Relaxed structures from a DFT study of an N vacancy near the interface of Si3N4 on the polar faces of Al0.25Ga0.75N

They can include metastable forms and reference structures, such as a clean host or a free molecule. Learned potentials proposed many of the starting structures, and made any amorphous part.

A reaction's end (Al20Ga55H22N145Si50, charge +2), relaxed in r2SCAN:
292
Lattice="11.4786 0 0 -0.4415 11.4701 0 -0.3003 -0.2072 23.7841" pbc="T T T"
H 7.275 10.311 0.025
N 10.193 1.201 0.478
N 0.039 6.632 0.544
N 9.173 4.409 0.685
N 6.988 1.982 0.793
N 3.83 2.716 0.836
N 0.747 3.523 0.841
N 6.087 5.029 0.772
N 2.123 8.899 0.843
N 10.559 9.68 0.825
N 4.302 11.08 0.778
N 8.301 7.37 0.928
N 5.243 8.043 0.917
N 1.633 0.417 0.956
N 3.098 5.807 0.964
N 7.465 10.421 1.012
Ga 8.741 2.498 1.234
Ga 10.137 7.857 1.329
Al 9.247 10.969 1.31
Ga 6.533 0.277 1.417
Ga 3.359 0.894 1.431
Al 0.4 1.681 1.35
Ga 5.684 3.191 1.393
Ga 10.95 4.874 1.398
Ga 7.833 5.571 1.446
Al 4.763 6.271 1.449
Ga 1.786 7.051 1.371
Al 0.835 10.187 1.41
Ga 2.574 4.095 1.453
Ga 6.985 8.632 1.546
Ga 3.899 9.332 1.492
N 9.224 10.937 3.238
N 0.353 1.757 3.272
N 8.787 2.516 3.255
N 10.961 4.848 3.318
N 10.097 7.842 3.302
N 0.854 10.076 3.328
N 6.525 0.205 3.374
N 3.488 0.954 3.384
N 5.658 3.322 3.36
N 2.571 4.055 3.407
N 7.823 5.548 3.379
N 4.823 6.33 3.379
N 1.728 7.114 3.379
N 3.893 9.32 3.424
N 6.947 8.613 3.464
Ga 1.68 0.447 3.902
Ga 10.094 1.244 3.932
Ga 6.994 2.014 3.916
Ga 9.201 4.284 3.942
Al 3.037 5.828 3.908
Ga 10.543 9.649 3.924
Ga 3.898 2.753 3.976
Ga 0.801 3.518 3.957
Al 6.082 5.055 3.967
Ga -0.037 6.61 3.987
Ga 8.329 7.342 3.973
Al 5.21 8.079 4.008
Al 2.133 8.857 3.989
Ga 7.452 10.437 3.959
Ga 4.34 11.144 4.024
N 2.993 5.845 5.849
N 1.689 0.461 5.889
N 10.094 1.228 5.895
N 6.985 1.958 5.901
N 3.89 2.75 5.928
N 0.769 3.546 5.922
N 9.249 4.3 5.91
N 6.101 5.042 5.865
N 8.329 7.359 5.939
N 5.187 8.131 5.902
N 2.159 8.854 5.9
N 10.531 9.647 5.895
N 7.419 10.456 5.929
N -0.039 6.563 5.958
N 4.366 11.13 5.986
Al 6.541 0.217 6.518
Ga 3.449 0.964 6.546
Ga 0.383 1.739 6.544
Ga 8.757 2.495 6.499
Ga 5.662 3.251 6.516
Ga 2.565 4.05 6.506
Al 10.981 4.8 6.515
Ga 7.866 5.543 6.47
Ga 4.764 6.318 6.501
Al 1.72 7.098 6.48
Ga 10.113 7.875 6.521
Ga 6.964 8.652 6.478
Al 3.885 9.372 6.512
Ga 0.832 10.15 6.534
Ga 9.209 10.921 6.528
N 6.536 0.214 8.435
N 10.989 4.795 8.425
N 7.819 5.551 8.45
N 1.72 7.1 8.381
N 3.917 9.332 8.411
N 3.421 1 8.52
N 0.415 1.701 8.527
N 8.755 2.504 8.454
N 5.628 3.281 8.486
N 2.608 4.006 8.478
N 4.821 6.316 8.474
N 10.079 7.907 8.531
N 6.94 8.625 8.475
N 0.839 10.191 8.523
N 9.21 10.919 8.493
Ga 8.288 7.349 8.871
Ga 9.206 4.302 9.009
Al 6.084 5.024 9.028
Ga -0.032 6.597 9.01
Al 5.199 8.087 9.009
Ga 10.09 1.241 9.098
Ga 6.976 2 9.076
Al 3.893 2.754 9.087
Ga 0.845 3.513 9.12
Ga 3.014 5.808 9.072
Ga 2.149 8.863 9.099
Ga 7.432 10.426 9.064
Ga 4.305 11.139 9.052
Al 1.719 0.458 9.154
Ga 10.558 9.717 9.175
N 9.191 4.337 10.943
N 6.109 4.996 10.929
N 0.002 6.644 10.946
H 8.133 7.285 10.855
N 5.198 8.081 10.906
N 10.069 1.3 11.047
N 3.899 2.768 10.993
N 2.97 5.831 11.026
N 7.456 10.398 11.04
N 4.269 11.049 11
N 1.698 0.471 11.086
N 7.044 1.982 11.056
N 0.813 3.502 11.128
N 2.176 8.808 11.078
N 10.571 9.807 11.209
Ga 10.976 4.863 11.535
Ga 6.458 0.184 11.59
Al 8.79 2.572 11.571
Ga 5.652 3.202 11.639
Ga 7.797 5.476 11.622
Ga 4.767 6.262 11.56
Ga 6.853 8.701 11.601
Al 3.913 9.281 11.606
Ga 3.485 0.98 11.707
Al 0.353 1.713 11.652
Al 1.717 7.062 11.68
Ga 10.44 8.02 11.723
Ga 2.601 4.049 11.789
Ga 9.131 11.059 11.8
Ga 1.013 10.174 11.889
H 0.223 1.489 13.224
H 3.723 1.12 13.283
N 6.106 0.003 13.417
N 8.95 2.955 13.371
N 5.023 6.092 13.444
N 6.989 8.245 13.401
N 10.813 5.199 13.452
N 8.112 5.785 13.453
N 1.392 7.167 13.537
N 10.007 7.812 13.497
N 4.067 8.69 13.543
N 5.573 3.136 13.715
N 2.946 4.283 13.654
N 9.035 -0.001 13.8
N 1.584 9.844 13.81
H 6.544 3.381 13.942
H -0.003 4.52 13.881
Si 9.177 4.564 13.932
Si 8.405 7.424 14.003
Si 5.478 7.598 14.045
H 4.278 9.618 13.95
Si -0.186 6.813 14.149
Si 4.548 4.644 14.218
H 0.446 2.642 14.303
Si 2.39 8.354 14.323
H 9.338 10.986 14.368
Si 5.599 1.336 14.454
Si 6.967 11.199 14.493
Si 8.844 1.736 14.567
N 0.546 3.397 14.994
N 7.265 1.396 15.132
Si 2.171 3.898 15.125
Si 0.897 10.613 15.111
N 1.524 0.813 15.371
N 10.669 10.65 15.523
N 9.201 4.331 15.593
N 3.376 2.74 15.697
N 5.697 7.66 15.741
N 8.467 7.857 15.694
N 4.66 0.461 15.761
N 10.097 1.842 15.761
N 6.595 10.175 15.776
N 4.71 4.838 15.939
N -0.385 6.789 15.873
Si 10.617 3.46 16.034
N 2.812 8.045 15.994
Si -0.102 0.809 16.142
Si 3.022 1.182 16.144
H 9.032 5.11 16.218
N 1.947 5.258 16.24
Si 7.04 8.593 16.303
Si 4.374 7.928 16.747
N 1.283 10.014 16.739
Si 4.54 3.347 16.843
Si 9.802 7.585 16.758
Si 5.271 10.865 16.783
H 6.436 2.079 16.937
Si 0.502 5.745 17.022
Si 3.441 5.396 17.055
Si -0.369 10.197 17.151
N 4.245 9.574 17.374
N 11.071 4.211 17.47
Si 2.508 9.166 17.459
N 5.696 2.368 17.58
H 6.81 6.041 17.691
N 2.591 1.357 17.786
N 10.292 8.917 17.787
N -0.147 0.315 17.856
N 9.393 6.43 17.937
N 4.057 6.704 17.945
N 6.848 0.12 18.026
N 3.487 4.005 18.047
N 7.085 8.766 18.006
H 2.045 0.616 18.2
N 0.602 6.751 18.441
H 8.724 2.141 18.548
Si 7.923 5.988 18.653
Si 7.37 10.363 18.74
Si 2.67 2.734 18.797
Si 10.059 3.883 18.919
Si 5.907 1.278 19.016
N 9.645 2.204 18.973
N 8.355 4.426 19.2
Si 10.564 6.511 19.229
N 2.106 8.851 19.186
Si 10.361 0.684 19.281
N 8.977 10.672 19.356
Si 10.106 9.296 19.5
Si 6.5 8.124 19.579
Si 4.274 6.278 19.68
N 4.975 -0.066 19.808
N 1.298 3.029 19.825
Si 1.603 7.27 19.8
N 10.931 4.978 19.933
N 3.819 2.3 19.971
N 5.423 4.903 20.016
N 2.563 5.862 20.124
N 7.497 6.861 20.102
N 4.89 7.925 20.121
N 6.402 2.476 20.234
N 9.894 7.77 20.169
N 6.639 9.753 20.174
Si 7.11 4.045 20.301
N 2.139 0.322 20.36
N -0.03 9.89 20.445
Si 1.715 10.067 20.436
Si 1.127 4.654 20.475
Si 4.894 3.371 20.615
Si 3.772 0.74 20.652
Si 4.778 9.736 20.66
Si 1.124 1.596 20.912
N 10.985 0.935 20.998
H -0.391 10.701 20.965
Si 8.693 7.374 21.328
N 0.702 7.371 21.415
H 0.161 8.235 21.374
N 3.134 9.879 21.529
Si 7.258 10.094 21.776
N 8.364 0.284 22.012
N 7.345 4.324 22.039
N 0.775 4.831 22.188
N 9.546 6.031 22.22
N 8.204 8.747 22.181
H 7.556 0.835 22.326
N 4.069 0.943 22.331
N 4.504 3.65 22.27
N 5.528 10.146 22.263
Si 9.802 1.257 22.372
N 1.664 2.295 22.399
N 10.104 3.037 22.38
H 5.468 6.146 22.398
Si -0.164 6.244 22.503
Si 8.955 4.407 22.691
Si 5.761 4.755 22.799
Si 4.047 10.828 22.811
Si 3.42 2.414 22.898
Si 0.367 3.351 22.899
H 1.897 8.673 23.605
H 10.204 9.448 23.584
H 7.943 7.323 23.7
H 4.976 7.895 23.68

A reaction's end (Al20Ga55H22N145Si50, charge +2), relaxed in r2SCAN:
292
Lattice="11.4786 0 0 -0.4415 11.4701 0 -0.3003 -0.2072 23.7841" pbc="T T T"
H 7.275 10.308 0.025
N 10.193 1.2 0.477
N 0.038 6.631 0.543
N 9.172 4.408 0.685
N 6.987 1.979 0.792
N 3.829 2.715 0.837
N 0.746 3.523 0.84
N 6.086 5.026 0.772
N 2.122 8.897 0.845
N 10.558 9.678 0.824
N 4.3 11.079 0.78
N 8.301 7.368 0.926
N 5.242 8.041 0.916
N 1.632 0.415 0.952
N 3.097 5.806 0.962
N 7.466 10.419 1.011
Ga 8.74 2.497 1.238
Ga 10.136 7.856 1.331
Al 9.247 10.966 1.313
Ga 6.534 0.274 1.42
Ga 3.357 0.892 1.433
Al 0.401 1.679 1.351
Ga 5.684 3.188 1.396
Ga 10.948 4.872 1.401
Ga 7.832 5.569 1.448
Ga 1.785 7.049 1.374
Al 0.835 10.185 1.412
Ga 2.574 4.094 1.454
Al 4.762 6.269 1.452
Ga 6.984 8.629 1.545
Ga 3.899 9.329 1.494
N 9.224 10.931 3.24
N 0.353 1.753 3.271
N 8.788 2.513 3.256
N 10.96 4.845 3.32
N 10.096 7.838 3.299
N 0.853 10.071 3.329
N 6.525 0.199 3.374
N 3.488 0.949 3.383
N 5.658 3.318 3.361
N 2.57 4.051 3.406
N 7.822 5.543 3.377
N 4.822 6.326 3.381
N 1.726 7.11 3.379
N 3.894 9.316 3.424
N 6.947 8.607 3.459
Ga 1.68 0.442 3.904
Ga 10.094 1.238 3.932
Ga 6.995 2.008 3.916
Ga 9.198 4.283 3.948
Al 3.035 5.825 3.91
Ga 10.542 9.641 3.93
Ga 3.897 2.748 3.975
Ga 0.8 3.514 3.957
Al 6.084 5.052 3.972
Ga -0.04 6.609 3.993
Ga 8.329 7.338 3.973
Al 5.214 8.076 4.011
Al 2.133 8.853 3.991
Ga 7.452 10.428 3.964
Ga 4.34 11.139 4.025
N 2.989 5.839 5.847
N 1.689 0.453 5.889
N 10.095 1.222 5.893
N 6.987 1.947 5.898
N 3.889 2.743 5.924
N 0.771 3.539 5.921
N 9.247 4.297 5.915
N 6.105 5.036 5.87
N 8.33 7.351 5.927
N 5.193 8.126 5.903
N 2.162 8.848 5.9
N 10.53 9.636 5.9
N 7.419 10.441 5.931
N -0.043 6.561 5.963
N 4.366 11.124 5.986
Al 6.544 0.204 6.517
Ga 3.449 0.957 6.546
Ga 0.384 1.731 6.542
Ga 8.757 2.488 6.494
Ga 5.663 3.24 6.508
Ga 2.567 4.045 6.504
Al 10.983 4.797 6.512
Ga 7.869 5.554 6.488
Ga 4.762 6.314 6.494
Al 1.717 7.094 6.481
Ga 10.094 7.865 6.545
Ga 6.977 8.632 6.5
Al 3.89 9.363 6.513
Ga 0.832 10.141 6.534
Ga 9.208 10.913 6.527
N 6.539 0.201 8.432
N 8.755 2.491 8.45
N 10.999 4.788 8.421
N 1.72 7.095 8.383
N 3.921 9.322 8.412
N 3.422 0.991 8.521
N 0.419 1.692 8.527
N 5.625 3.259 8.475
N 2.613 4 8.478
N 7.818 5.543 8.461
N 4.813 6.308 8.463
N 10.066 7.897 8.544
N 6.948 8.606 8.481
N 0.845 10.184 8.522
N 9.21 10.913 8.489
Ga 9.215 4.287 8.986
Al 6.067 5.005 8.998
Ga -0.036 6.597 9.004
Al 5.205 8.075 9.008
Ga 4.309 11.129 9.048
Ga 10.091 1.232 9.093
Ga 6.976 1.984 9.071
Al 3.895 2.743 9.085
Ga 0.853 3.503 9.11
Ga 3.014 5.804 9.072
Ga 8.281 7.339 9.073
Ga 2.154 8.857 9.1
Ga 7.433 10.407 9.063
Al 1.722 0.45 9.155
Ga 10.559 9.71 9.161
N 9.196 4.345 10.931
N 6.087 4.973 10.899
N 0.001 6.647 10.948
N 5.213 8.063 10.906
N 10.067 1.305 11.044
N 3.905 2.76 10.994
N 2.968 5.83 11.032
N 7.458 10.361 11.037
N 4.273 11.04 10.996
N 1.705 0.466 11.094
N 7.045 1.96 11.054
N 0.825 3.492 11.122
N 2.19 8.806 11.08
N 10.581 9.816 11.199
Ga 7.802 5.654 11.315
Al 8.777 2.582 11.549
Ga 10.996 4.851 11.496
Ga 6.978 8.553 11.503
Ga 6.472 0.14 11.584
Al 0.355 1.706 11.648
Ga 5.668 3.196 11.629
Ga 4.775 6.253 11.552
Ga 10.354 8.015 11.641
Al 3.941 9.267 11.599
Ga 3.498 0.971 11.7
Al 1.714 7.069 11.678
Ga 2.613 4.046 11.783
Ga 9.123 11.053 11.771
Ga 1.013 10.16 11.883
H 9.159 6.19 12.814
H 0.217 1.507 13.223
H 3.779 1.132 13.287
N 8.302 5.871 13.288
N 6.093 -0.022 13.411
N 8.938 2.939 13.361
N 10.834 5.203 13.439
N 5.097 6.081 13.441
N 6.999 8.282 13.402
N 1.41 7.167 13.543
N 10.03 7.849 13.482
N 4.075 8.683 13.543
N 5.571 3.134 13.707
N 2.954 4.304 13.653
N 9.026 -0.008 13.798
N 1.588 9.846 13.814
H 6.546 3.353 13.941
H 0.035 4.538 13.868
Si 9.22 4.515 13.909
H 4.294 9.617 13.936
Si 5.493 7.611 14.039
Si 8.427 7.584 14.041
Si -0.164 6.839 14.146
Si 4.562 4.647 14.212
H 0.446 2.649 14.299
Si 2.401 8.362 14.324
Si 5.568 1.32 14.426
H 9.331 10.98 14.36
Si 6.952 11.191 14.485
Si 8.831 1.713 14.559
N 0.542 3.407 14.987
N 7.247 1.392 15.111
Si 2.174 3.907 15.12
Si 0.897 10.617 15.111
N 1.515 0.82 15.367
N 10.669 10.65 15.529
N 9.182 4.35 15.571
N 3.369 2.743 15.692
N 5.703 7.665 15.741
N 8.476 7.907 15.719
N 4.647 0.459 15.758
N 10.087 1.849 15.752
N 6.588 10.185 15.784
N 4.712 4.84 15.936
N -0.387 6.804 15.868
Si 10.607 3.465 16.025
N 2.814 8.051 15.996
Si -0.11 0.814 16.138
Si 3.014 1.185 16.141
H 9.055 5.15 16.18
N 1.946 5.263 16.24
Si 7.025 8.613 16.324
Si 4.375 7.931 16.747
N 1.29 10.028 16.743
Si 4.537 3.346 16.837
Si 9.819 7.606 16.777
Si 5.263 10.876 16.786
H 6.427 2.073 16.928
Si 0.501 5.751 17.019
Si 3.443 5.399 17.054
Si -0.36 10.212 17.159
N 4.248 9.576 17.378
N 11.053 4.223 17.456
Si 2.511 9.172 17.462
N 5.691 2.366 17.575
H 6.81 6.053 17.688
N 2.589 1.361 17.783
N 10.306 8.93 17.801
N -0.151 0.329 17.855
N 9.391 6.442 17.935
N 4.061 6.707 17.944
N 6.846 0.127 18.03
N 3.487 4.007 18.043
N 7.084 8.773 18.019
H 2.053 0.618 18.205
N 0.6 6.754 18.438
H 8.707 2.148 18.572
Si 7.92 5.998 18.653
Si 7.367 10.372 18.748
Si 2.67 2.737 18.796
Si 10.05 3.889 18.915
Si 5.902 1.285 19.017
N 9.64 2.212 18.97
N 8.351 4.435 19.195
Si 10.563 6.515 19.232
N 2.102 8.855 19.187
Si 10.357 0.693 19.283
N 8.976 10.679 19.359
Si 10.106 9.305 19.512
Si 6.497 8.13 19.59
Si 4.274 6.282 19.68
N 4.973 -0.063 19.808
N 1.297 3.032 19.821
Si 1.602 7.273 19.8
N 10.929 4.979 19.927
N 3.822 2.301 19.967
N 5.42 4.908 20.015
N 2.562 5.864 20.12
N 7.495 6.865 20.105
N 4.887 7.929 20.125
N 6.402 2.483 20.23
N 9.892 7.774 20.169
N 6.637 9.76 20.18
Si 7.107 4.053 20.3
N 2.138 0.326 20.358
Si 1.715 10.071 20.44
Si 1.125 4.656 20.474
N -0.031 9.895 20.458
Si 4.893 3.375 20.615
Si 3.771 0.744 20.654
Si 4.775 9.742 20.665
Si 1.123 1.6 20.911
N 10.983 0.94 20.996
H -0.389 10.71 20.975
Si 8.692 7.376 21.332
N 0.7 7.37 21.412
H 0.162 8.237 21.376
N 3.132 9.882 21.531
Si 7.256 10.1 21.782
N 8.361 0.289 22.014
N 7.344 4.329 22.038
N 0.772 4.832 22.184
N 9.546 6.032 22.217
N 8.204 8.752 22.179
H 7.556 0.838 22.338
N 4.067 0.946 22.331
N 4.502 3.652 22.269
N 5.524 10.15 22.266
Si 9.801 1.26 22.378
N 1.663 2.299 22.396
N 10.103 3.039 22.38
H 5.464 6.146 22.399
Si -0.164 6.244 22.505
Si 8.954 4.407 22.693
Si 5.759 4.756 22.802
Si 4.044 10.831 22.815
Si 3.419 2.416 22.9
Si 0.365 3.352 22.899
H 1.897 8.671 23.607
H 10.205 9.448 23.584
H 7.941 7.316 23.698
H 4.972 7.891 23.679

A reaction's end (Al20Ga55H22N145Si50, charge +2), relaxed in HSE06:
292
Lattice="11.4786 0 0 -0.4415 11.4701 0 -0.3003 -0.2072 23.7841" pbc="T T T"
H 7.299 10.306 0.029
N 10.195 1.202 0.478
N 0.037 6.633 0.538
N 9.173 4.41 0.683
N 6.99 1.981 0.815
N 3.831 2.715 0.834
N 0.749 3.524 0.839
N 6.088 5.028 0.769
N 10.56 9.681 0.837
N 4.304 11.076 0.772
N 8.304 7.372 0.931
N 5.244 8.043 0.926
N 2.121 8.901 0.853
N 1.634 0.417 0.973
N 3.097 5.808 0.987
N 7.47 10.418 1.016
Ga 8.745 2.498 1.237
Ga 10.138 7.857 1.335
Al 9.25 10.971 1.32
Ga 6.536 0.272 1.418
Ga 3.364 0.894 1.431
Al 0.402 1.681 1.354
Ga 5.684 3.193 1.394
Ga 10.951 4.874 1.393
Ga 7.832 5.572 1.444
Ga 1.782 7.053 1.374
Al 0.835 10.189 1.426
Ga 2.575 4.091 1.456
Al 4.764 6.269 1.456
Ga 3.899 9.33 1.496
Ga 6.987 8.63 1.553
N 9.225 10.937 3.246
N 0.353 1.758 3.277
N 8.791 2.517 3.258
N 10.961 4.849 3.315
N 10.097 7.841 3.309
N 0.855 10.075 3.34
N 6.525 0.203 3.376
N 3.493 0.954 3.385
N 5.658 3.322 3.361
N 2.571 4.052 3.409
N 7.825 5.548 3.379
N 4.826 6.33 3.385
N 1.726 7.114 3.382
N 3.895 9.321 3.428
N 6.948 8.612 3.47
Ga 1.684 0.449 3.901
Ga 10.096 1.244 3.935
Ga 6.996 2.013 3.913
Ga 9.202 4.285 3.943
Al 3.037 5.828 3.904
Ga 10.543 9.647 3.929
Ga 3.9 2.754 3.979
Ga 0.8 3.521 3.957
Al 6.084 5.054 3.97
Ga -0.036 6.608 3.99
Ga 8.329 7.341 3.979
Al 5.211 8.079 4.012
Al 2.135 8.855 3.994
Ga 7.452 10.438 3.963
Ga 4.342 11.144 4.028
N 2.994 5.843 5.848
N 1.69 0.461 5.89
N 10.095 1.227 5.898
N 6.986 1.957 5.901
N 3.89 2.749 5.929
N 0.77 3.545 5.923
N 9.249 4.299 5.911
N 6.103 5.04 5.868
N 8.33 7.359 5.946
N 5.189 8.13 5.905
N 2.16 8.853 5.904
N 10.531 9.647 5.899
N 7.42 10.455 5.932
N -0.039 6.562 5.96
N 4.366 11.13 5.989
Al 6.542 0.216 6.519
Ga 3.449 0.964 6.547
Ga 0.385 1.738 6.543
Ga 8.758 2.493 6.499
Ga 5.662 3.25 6.516
Ga 2.566 4.05 6.504
Al 10.982 4.799 6.517
Ga 7.867 5.541 6.471
Ga 4.764 6.317 6.498
Al 1.722 7.095 6.479
Ga 10.116 7.875 6.524
Ga 6.963 8.653 6.479
Al 3.887 9.37 6.513
Ga 0.833 10.151 6.533
Ga 9.21 10.921 6.531
N 6.538 0.213 8.437
N 10.989 4.794 8.427
N 1.72 7.098 8.382
N 3.918 9.33 8.413
N 3.423 0.998 8.521
N 0.415 1.701 8.526
N 8.755 2.503 8.455
N 5.629 3.28 8.486
N 2.608 4.007 8.476
N 7.82 5.549 8.452
N 4.821 6.314 8.473
N 10.079 7.906 8.532
N 6.941 8.625 8.477
N 0.839 10.189 8.521
N 9.209 10.917 8.496
Ga 8.288 7.347 8.861
Ga 9.206 4.299 9.009
Al 6.084 5.023 9.028
Ga -0.032 6.595 9.008
Al 5.2 8.085 9.009
Ga 10.09 1.239 9.096
Ga 6.977 2 9.075
Al 3.893 2.755 9.086
Ga 0.847 3.51 9.118
Ga 3.015 5.807 9.072
Ga 2.149 8.861 9.095
Ga 7.431 10.425 9.067
Ga 4.307 11.137 9.05
Al 1.719 0.457 9.151
Ga 10.558 9.716 9.177
N 9.192 4.334 10.944
N 6.108 4.993 10.93
N 0 6.642 10.946
H 8.15 7.291 10.862
N 5.198 8.077 10.907
N 10.068 1.297 11.045
N 3.898 2.767 10.992
N 2.97 5.831 11.027
N 7.454 10.397 11.044
N 4.272 11.044 10.999
N 1.698 0.467 11.08
N 7.042 1.982 11.055
N 0.814 3.502 11.122
N 2.173 8.807 11.074
N 10.57 9.802 11.212
Ga 10.977 4.86 11.534
Ga 6.458 0.185 11.592
Al 0.355 1.713 11.642
Al 8.79 2.569 11.569
Ga 5.649 3.199 11.637
Ga 7.795 5.464 11.625
Ga 4.767 6.259 11.562
Ga 6.846 8.704 11.607
Al 3.909 9.275 11.599
Ga 3.484 0.976 11.699
Al 1.716 7.062 11.678
Ga 10.44 8.015 11.725
Ga 2.6 4.048 11.786
Ga 9.131 11.058 11.799
Ga 1.011 10.173 11.886
H 0.233 1.488 13.215
H 3.715 1.115 13.279
N 6.11 0.016 13.421
N 8.95 2.953 13.368
N 5.025 6.08 13.445
N 6.985 8.232 13.401
N 10.817 5.194 13.452
N 8.115 5.777 13.453
N 1.383 7.172 13.536
N 9.999 7.8 13.495
N 4.063 8.68 13.54
N 5.568 3.13 13.72
N 2.942 4.285 13.655
N 9.034 0.005 13.804
N 1.583 9.844 13.808
H 6.536 3.378 13.946
H -0.004 4.518 13.884
Si 9.183 4.56 13.928
H 4.277 9.606 13.944
Si 8.4 7.413 14.005
Si 5.475 7.589 14.044
Si -0.193 6.81 14.148
Si 4.542 4.636 14.222
H 0.456 2.638 14.317
Si 2.386 8.356 14.32
H 9.334 10.997 14.374
Si 5.605 1.344 14.46
Si 6.966 11.209 14.498
Si 8.849 1.74 14.569
N 0.551 3.396 15.001
N 7.269 1.4 15.138
Si 2.173 3.905 15.131
Si 0.901 10.613 15.112
N 1.529 0.813 15.374
N 10.676 10.655 15.521
N 9.206 4.325 15.588
N 3.376 2.746 15.695
N 5.694 7.661 15.738
N 8.462 7.853 15.694
N 4.663 0.473 15.761
N 10.106 1.843 15.757
N 6.594 10.179 15.775
N 4.699 4.839 15.942
N -0.392 6.784 15.87
Si 10.62 3.461 16.033
N 2.812 8.047 15.992
Si -0.094 0.81 16.141
Si 3.025 1.188 16.144
H 9.031 5.1 16.213
N 1.941 5.26 16.247
Si 7.036 8.595 16.298
Si 4.374 7.931 16.744
N 1.282 10.014 16.736
Si 4.532 3.349 16.846
Si 9.8 7.583 16.757
Si 5.271 10.87 16.782
H 6.422 2.07 16.937
Si 0.491 5.745 17.022
Si 3.434 5.399 17.057
Si -0.369 10.199 17.148
N 4.241 9.577 17.363
N 11.065 4.217 17.469
Si 2.508 9.164 17.451
N 5.684 2.362 17.578
H 6.81 6.049 17.696
N 2.587 1.366 17.782
N 10.29 8.917 17.78
N -0.145 0.315 17.853
N 9.396 6.428 17.938
N 4.054 6.709 17.944
N 6.835 0.124 18.026
N 7.081 8.772 18.003
N 3.488 4.01 18.053
H 2.037 0.628 18.193
N 0.598 6.755 18.437
H 8.717 2.152 18.591
Si 7.926 5.992 18.656
Si 7.364 10.368 18.733
Si 2.675 2.735 18.801
Si 10.06 3.892 18.917
Si 5.89 1.286 19.016
N 9.656 2.212 18.97
N 8.357 4.432 19.205
Si 10.565 6.516 19.232
N 2.108 8.85 19.178
Si 10.364 0.687 19.278
N 8.975 10.677 19.345
Si 10.102 9.301 19.488
Si 6.499 8.127 19.573
Si 4.273 6.282 19.674
N 4.977 -0.068 19.808
N 1.308 3.036 19.83
Si 1.6 7.271 19.79
N 10.936 4.983 19.931
N 3.833 2.289 19.963
N 5.421 4.908 20.025
N 2.562 5.867 20.119
N 7.495 6.863 20.101
N 4.891 7.93 20.114
N 6.402 2.487 20.226
N 9.889 7.778 20.166
N 6.64 9.756 20.169
Si 7.105 4.058 20.301
N 2.137 0.325 20.353
N -0.028 9.894 20.426
Si 1.717 10.069 20.421
Si 1.13 4.663 20.474
Si 4.897 3.369 20.615
Si 3.771 0.731 20.654
Si 4.78 9.742 20.653
Si 1.127 1.602 20.909
H -0.387 10.703 20.948
N 10.988 0.936 20.997
Si 8.688 7.376 21.324
H 0.145 8.225 21.346
N 0.691 7.365 21.395
N 3.137 9.892 21.515
Si 7.259 10.092 21.771
N 8.373 0.276 22.018
N 7.344 4.328 22.038
N 0.773 4.831 22.186
N 9.543 6.031 22.214
N 8.196 8.742 22.18
H 7.563 0.832 22.311
N 4.064 0.942 22.331
N 4.504 3.644 22.268
N 5.528 10.148 22.254
Si 9.808 1.255 22.376
N 1.664 2.297 22.399
N 10.105 3.035 22.385
H 5.455 6.142 22.398
Si -0.171 6.24 22.493
Si 8.955 4.407 22.691
Si 5.758 4.752 22.795
Si 4.049 10.828 22.804
Si 3.418 2.413 22.896
Si 0.365 3.35 22.897
H 1.888 8.684 23.617
H 10.212 9.455 23.599
H 7.949 7.33 23.705
H 4.979 7.888 23.691
